Relaxed structures: P-3m1 Sb2Te(0001) on Pbcn BiVO4(010)

5 cells of Sb2Te(0001) on 3 of BiVO4(010), with [1-100] along [10-1]; the film is strained by +2.1% and −4.0% in the plane and +1.8% along its normal. The learned potential PET-MAD placed the film on the substrate, for up to three pairs of terminations. DFT then relaxed up to 6 Å on each side of the interface, with the rest of the substrate held and the rest of the film rigid, and the same atoms of each slab alone.

The interface (24 Bi, 96 O, 30 Sb, 15 Te and 24 V atoms), relaxed in r2SCAN+rVV10:
189
Lattice="5.0138 5.2567 0 -10.0275 5.2567 0 0 0 53.76" pbc="T T F"
O -3.273 2.43 6.722
O 1.741 2.43 6.722
O -6.762 5.453 6.715
O -1.748 5.453 6.715
O 3.266 5.453 6.715
O -3.273 7.686 6.722
Bi -5.013 3.939 7.691
Bi 0.001 3.939 7.691
V -7.521 6.568 7.671
V -2.508 6.568 7.671
V 2.506 6.568 7.671
Bi -5.013 9.196 7.691
O -1.226 2.207 8.584
O -8.797 5.672 8.589
O -3.784 5.672 8.589
O 1.23 5.672 8.589
O -6.24 7.463 8.584
O -1.226 7.463 8.584
O -3.815 3.08 9.435
O 1.199 3.08 9.435
O -6.212 4.799 9.432
O -1.198 4.799 9.432
O 3.816 4.799 9.432
O -3.815 8.337 9.435
V -7.521 3.944 10.272
V -2.508 3.944 10.272
V 2.506 3.944 10.272
Bi 0 1.316 10.382
Bi -5.014 6.572 10.382
Bi 0 6.572 10.382
O -1.792 2.84 11.305
O -8.235 5.048 11.307
O -3.222 5.048 11.307
O 1.792 5.048 11.307
O -6.806 8.097 11.305
O -1.792 8.097 11.305
O -4.276 2.415 12.662
O 0.737 2.415 12.662
O -5.751 5.47 12.662
O -0.737 5.47 12.662
O 4.276 5.47 12.662
O -4.276 7.671 12.662
Bi -7.521 3.942 13.557
Bi -2.507 3.942 13.557
Bi 2.507 3.943 13.557
V 0 1.314 13.709
V -5.014 6.571 13.709
V 0 6.571 13.709
O -1.279 2.19 14.565
O -8.749 5.695 14.565
O -3.735 5.695 14.565
O 1.279 5.695 14.565
O -6.292 7.447 14.565
O -1.279 7.447 14.565
O -3.735 3.066 15.374
O 1.279 3.066 15.374
O -6.292 4.819 15.374
O -1.279 4.819 15.374
O 3.735 4.819 15.374
O -3.735 8.323 15.374
V -5.014 3.942 16.23
V 0 3.943 16.23
V -5.014 9.199 16.23
Bi -2.507 1.314 16.383
Bi -7.521 6.571 16.383
Bi -2.507 6.571 16.383
O -0.737 2.842 17.277
O -9.29 5.043 17.277
O -4.276 5.043 17.277
O 0.737 5.043 17.277
O -5.751 8.099 17.277
O -0.737 8.099 17.277
O -3.244 2.415 18.624
O 1.77 2.415 18.624
O -6.783 5.47 18.624
O -1.769 5.47 18.624
O 3.244 5.47 18.624
O -3.244 7.671 18.624
Bi -5.014 3.942 19.519
Bi 0 3.943 19.519
Bi -5.014 9.199 19.519
V -2.507 1.314 19.672
V -7.521 6.571 19.672
V -2.507 6.571 19.672
O -1.228 2.19 20.527
O -8.799 5.695 20.527
O -3.786 5.695 20.527
O 1.228 5.695 20.527
O -6.242 7.447 20.527
O -1.228 7.447 20.527
O -3.786 3.066 21.337
O 1.228 3.066 21.337
O -6.242 4.819 21.337
O -1.228 4.819 21.337
O 3.786 4.819 21.337
O -3.786 8.323 21.337
V -7.521 3.942 22.192
V -2.507 3.942 22.192
V 2.507 3.943 22.192
Bi 0 1.314 22.345
Bi -5.014 6.571 22.345
Bi 0 6.571 22.345
O -1.769 2.842 23.24
O -8.258 5.043 23.24
O -3.244 5.043 23.24
O 1.77 5.043 23.24
O -6.783 8.099 23.24
O -1.769 8.099 23.24
O -4.302 2.412 24.601
O 0.72 2.425 24.587
O -5.744 5.473 24.588
O -0.72 5.467 24.588
O 4.301 5.477 24.598
O -4.287 7.673 24.591
Bi -7.515 3.95 25.487
Bi -2.512 3.949 25.51
Bi 2.525 3.953 25.506
V 0.008 1.327 25.632
V -5.013 6.572 25.627
V -0.004 6.564 25.635
O -1.308 2.18 26.474
O -8.712 5.711 26.462
O -3.716 5.71 26.472
O 1.32 5.717 26.475
O -1.304 7.446 26.467
O -6.294 7.454 26.475
O -3.735 3.063 27.334
O 1.286 3.05 27.276
O 3.747 4.842 27.325
O -6.296 4.856 27.297
O -1.265 4.85 27.265
O -3.713 8.312 27.33
Bi -2.5 1.321 28.223
V -5.032 3.957 28.211
V 0.009 3.955 28.158
Bi -7.513 6.566 28.215
Bi -2.506 6.602 28.221
V -4.988 9.219 28.224
O -0.745 2.847 29.145
O 0.758 5.068 29.149
O -9.221 5.098 29.162
O -4.296 5.067 29.193
O -5.733 8.128 29.219
O -0.818 8.103 29.166
Sb 3.875 5.138 31.746
Sb -7.071 6.148 31.737
Sb -3.048 7.191 31.725
Sb -3.993 2.92 31.761
Sb -0.105 4.004 31.84
Sb -4.716 5.375 33.218
Sb -3.771 9.622 33.204
Sb 2.281 3.302 33.304
Sb -0.726 6.469 33.301
Sb -1.735 2.219 33.406
Sb -6.406 3.51 35.648
Sb 0.619 1.413 35.658
Sb -2.392 4.564 35.661
Sb 1.621 5.618 35.66
Sb -5.4 7.715 35.651
Sb -4.065 2.769 37.189
Sb -0.054 3.821 37.189
Sb 3.957 4.872 37.189
Sb -7.073 5.923 37.189
Sb -3.062 6.975 37.189
Te -1.736 2.144 39.816
Te 2.275 3.196 39.816
Te -4.744 5.298 39.816
Te -0.733 6.35 39.816
Te -3.741 9.504 39.816
Sb 0.605 1.424 41.528
Sb -6.414 3.527 41.528
Sb -2.403 4.578 41.528
Sb 1.608 5.629 41.528
Sb -5.411 7.732 41.528
Te -4.063 2.741 43.466
Te -0.052 3.792 43.466
Te 3.959 4.844 43.466
Te -7.071 5.895 43.466
Te -3.06 6.946 43.466
Sb -1.706 1.969 45.449
Sb 2.305 3.021 45.449
Sb -4.715 5.123 45.449
Sb -0.704 6.175 45.449
Sb -3.712 9.329 45.449
Te 0.632 1.229 47.14
Te -2.376 4.383 47.14
Te 1.635 5.434 47.14
Te -5.384 7.537 47.14
Te -1.373 8.588 47.14

The strained slab of P-3m1 Sb2Te(0001) alone (30 Sb and 15 Te atoms), relaxed in r2SCAN+rVV10:
45
Lattice="5.0138 5.2567 0 -10.0275 5.2567 0 0 0 28.8" pbc="T T F"
Sb -4.077 2.968 6.722
Sb -0.066 4.02 6.721
Sb 3.945 5.069 6.723
Sb -7.086 6.12 6.723
Sb -3.074 7.171 6.723
Sb -1.734 2.225 8.254
Sb 2.276 3.276 8.257
Sb -4.742 5.377 8.257
Sb -0.73 6.43 8.255
Sb -3.739 9.582 8.257
Sb 0.618 1.444 10.597
Sb -6.401 3.547 10.598
Sb -2.39 4.599 10.597
Sb 1.62 5.65 10.597
Sb -5.398 7.752 10.598
Sb -4.058 2.802 12.128
Sb -0.047 3.853 12.128
Sb 3.964 4.905 12.128
Sb -7.066 5.956 12.128
Sb -3.055 7.007 12.128
Te -1.729 2.177 14.755
Te 2.282 3.228 14.755
Te -4.737 5.331 14.755
Te -0.726 6.382 14.755
Te -3.734 9.536 14.755
Sb 0.612 1.457 16.467
Sb -6.407 3.559 16.467
Sb -2.396 4.611 16.467
Sb 1.615 5.662 16.467
Sb -5.404 7.765 16.467
Te -4.056 2.773 18.405
Te -0.045 3.825 18.405
Te 3.966 4.876 18.405
Te -7.064 5.927 18.405
Te -3.053 6.979 18.405
Sb -1.699 2.002 20.388
Sb 2.312 3.053 20.388
Sb -4.708 5.156 20.388
Sb -0.697 6.207 20.388
Sb -3.705 9.361 20.388
Te 0.64 1.261 22.079
Te -6.38 3.364 22.079
Te -2.369 4.415 22.079
Te 1.642 5.467 22.079
Te -5.377 7.569 22.079

The interface (24 Bi, 96 O, 30 Sb, 15 Te and 24 V atoms), relaxed in r2SCAN+rVV10:
189
Lattice="5.0138 5.2567 0 -10.0275 5.2567 0 0 0 53.76" pbc="T T F"
O -3.273 2.43 6.613
O 1.741 2.43 6.613
O -6.762 5.453 6.606
O -1.748 5.453 6.606
O 3.266 5.453 6.606
O -3.273 7.686 6.613
Bi -5.013 3.939 7.582
Bi 0.001 3.939 7.582
V -7.521 6.568 7.562
V -2.508 6.568 7.562
V 2.506 6.568 7.562
Bi -5.013 9.196 7.582
O -1.226 2.207 8.475
O -8.797 5.672 8.48
O -3.784 5.672 8.48
O 1.23 5.672 8.48
O -6.24 7.463 8.475
O -1.226 7.463 8.475
O -3.815 3.08 9.326
O 1.199 3.08 9.326
O -6.212 4.799 9.323
O -1.198 4.799 9.323
O 3.816 4.799 9.323
O -3.815 8.337 9.326
V -7.521 3.944 10.163
V -2.508 3.944 10.163
V 2.506 3.944 10.163
Bi 0 1.316 10.273
Bi -5.014 6.572 10.273
Bi 0 6.572 10.273
O -1.792 2.84 11.196
O -8.235 5.048 11.198
O -3.222 5.048 11.198
O 1.792 5.048 11.198
O -6.806 8.097 11.196
O -1.792 8.097 11.196
O -4.276 2.415 12.553
O 0.737 2.415 12.553
O -5.751 5.47 12.553
O -0.737 5.47 12.553
O 4.276 5.47 12.553
O -4.276 7.671 12.553
Bi -7.521 3.942 13.448
Bi -2.507 3.942 13.448
Bi 2.507 3.943 13.448
V 0 1.314 13.6
V -5.014 6.571 13.6
V 0 6.571 13.6
O -1.279 2.19 14.456
O -8.749 5.695 14.456
O -3.735 5.695 14.456
O 1.279 5.695 14.456
O -6.292 7.447 14.456
O -1.279 7.447 14.456
O -3.735 3.066 15.265
O 1.279 3.066 15.265
O -6.292 4.819 15.265
O -1.279 4.819 15.265
O 3.735 4.819 15.265
O -3.735 8.323 15.265
V -5.014 3.942 16.121
V 0 3.943 16.121
V -5.014 9.199 16.121
Bi -2.507 1.314 16.274
Bi -7.521 6.571 16.274
Bi -2.507 6.571 16.274
O -0.737 2.842 17.169
O -9.29 5.043 17.169
O -4.276 5.043 17.169
O 0.737 5.043 17.169
O -5.751 8.099 17.169
O -0.737 8.099 17.169
O -3.244 2.415 18.515
O 1.77 2.415 18.515
O -6.783 5.47 18.515
O -1.769 5.47 18.515
O 3.244 5.47 18.515
O -3.244 7.671 18.515
Bi -5.014 3.942 19.41
Bi 0 3.943 19.41
Bi -5.014 9.199 19.41
V -2.507 1.314 19.563
V -7.521 6.571 19.563
V -2.507 6.571 19.563
O -1.228 2.19 20.419
O -8.799 5.695 20.419
O -3.786 5.695 20.419
O 1.228 5.695 20.419
O -6.242 7.447 20.419
O -1.228 7.447 20.419
O -3.786 3.066 21.228
O 1.228 3.066 21.228
O -6.242 4.819 21.228
O -1.228 4.819 21.228
O 3.786 4.819 21.228
O -3.786 8.323 21.228
V -7.521 3.942 22.084
V -2.507 3.942 22.084
V 2.507 3.943 22.084
Bi 0 1.314 22.236
Bi -5.014 6.571 22.236
Bi 0 6.571 22.236
O -1.769 2.842 23.131
O -8.258 5.043 23.131
O -3.244 5.043 23.131
O 1.77 5.043 23.131
O -6.783 8.099 23.131
O -1.769 8.099 23.131
O -4.29 2.415 24.494
O 0.711 2.415 24.499
O -5.721 5.471 24.497
O -0.72 5.467 24.49
O 4.302 5.463 24.488
O -4.293 7.679 24.49
Bi -7.499 3.95 25.404
Bi -2.5 3.948 25.392
Bi 2.507 3.947 25.407
V -0.001 1.306 25.532
V -5.004 6.578 25.531
V 0.003 6.568 25.528
O -1.309 2.18 26.365
O -8.699 5.718 26.365
O -3.69 5.714 26.363
O 1.309 5.71 26.37
O -6.319 7.436 26.37
O -1.289 7.444 26.373
O -3.711 3.051 27.225
O 1.287 3.057 27.227
O -6.278 4.842 27.214
O -1.278 4.849 27.194
O 3.753 4.85 27.171
O -3.721 8.305 27.189
Bi -2.498 1.336 28.114
V -0.012 3.949 28.111
V -4.991 3.956 28.122
Bi -7.512 6.575 28.112
Bi -2.498 6.566 28.112
V -5.001 9.211 28.073
O -9.262 5.078 29.04
O -0.803 2.83 29.057
O -4.219 5.088 29.065
O 0.719 5.058 29.093
O -5.76 8.107 29.052
O -0.731 8.116 29.102
Te -3.052 1.982 31.765
Te 0.986 2.983 31.787
Te -6.142 5.187 31.783
Te -2.07 6.203 31.78
Te -5.108 9.341 31.861
Sb -3.736 4.431 33.449
Sb -0.717 1.242 33.479
Sb 0.295 5.453 33.454
Sb -6.759 7.554 33.494
Sb -2.746 8.647 33.5
Te -1.421 3.649 35.447
Te 2.586 4.684 35.479
Te -8.438 5.702 35.486
Te -4.397 6.748 35.476
Te -0.387 7.812 35.453
Sb -3.075 1.762 37.438
Sb 0.936 2.813 37.438
Sb -6.084 4.916 37.438
Sb -2.073 5.967 37.438
Sb -5.081 9.121 37.438
Te -0.736 1.047 39.15
Te -3.744 4.201 39.15
Te 0.267 5.252 39.15
Te -6.753 7.355 39.15
Te -2.742 8.406 39.15
Sb -1.417 3.573 41.778
Sb 2.594 4.624 41.778
Sb -8.436 5.676 41.778
Sb -4.425 6.727 41.778
Sb -0.414 7.778 41.778
Sb -3.083 1.779 43.307
Sb 0.928 2.831 43.307
Sb -6.091 4.933 43.307
Sb -2.08 5.985 43.307
Sb -5.088 9.139 43.307
Sb -0.729 0.998 45.647
Sb -3.738 4.152 45.647
Sb 0.273 5.203 45.647
Sb -6.746 7.306 45.647
Sb -2.735 8.357 45.647
Sb -1.395 3.407 47.182
Sb 2.616 4.458 47.182
Sb -8.414 5.509 47.182
Sb -4.403 6.561 47.182
Sb -0.392 7.612 47.182

The strained slab of P-3m1 Sb2Te(0001) alone (30 Sb and 15 Te atoms), relaxed in r2SCAN+rVV10:
45
Lattice="5.0138 5.2567 0 -10.0275 5.2567 0 0 0 28.8" pbc="T T F"
Te -3.072 1.99 6.703
Te 0.94 3.041 6.703
Te -6.079 5.144 6.702
Te -2.069 6.195 6.702
Te -5.077 9.349 6.702
Sb -0.73 1.256 8.388
Sb -3.739 4.409 8.388
Sb 0.273 5.461 8.388
Sb -6.746 7.563 8.387
Sb -2.736 8.615 8.387
Te -1.397 3.628 10.37
Te 2.614 4.679 10.37
Te -8.416 5.731 10.371
Te -4.406 6.782 10.37
Te -0.395 7.834 10.371
Sb -3.059 1.776 12.339
Sb 0.952 2.828 12.339
Sb -6.068 4.931 12.339
Sb -2.057 5.982 12.339
Sb -5.065 9.136 12.339
Te -0.72 1.061 14.05
Te -3.728 4.215 14.05
Te 0.283 5.267 14.05
Te -6.737 7.369 14.05
Te -2.726 8.421 14.05
Sb -1.401 3.587 16.678
Sb 2.61 4.639 16.678
Sb -8.42 5.69 16.678
Sb -4.409 6.741 16.678
Sb -0.398 7.793 16.678
Sb -3.067 1.794 18.208
Sb 0.944 2.845 18.208
Sb -6.075 4.948 18.208
Sb -2.064 5.999 18.208
Sb -5.072 9.153 18.208
Sb -0.713 1.012 20.548
Sb -3.722 4.166 20.548
Sb 0.289 5.218 20.548
Sb -6.73 7.32 20.548
Sb -2.719 8.372 20.548
Sb -1.379 3.421 22.083
Sb 2.632 4.472 22.083
Sb -8.398 5.524 22.083
Sb -4.387 6.575 22.083
Sb -0.376 7.626 22.083
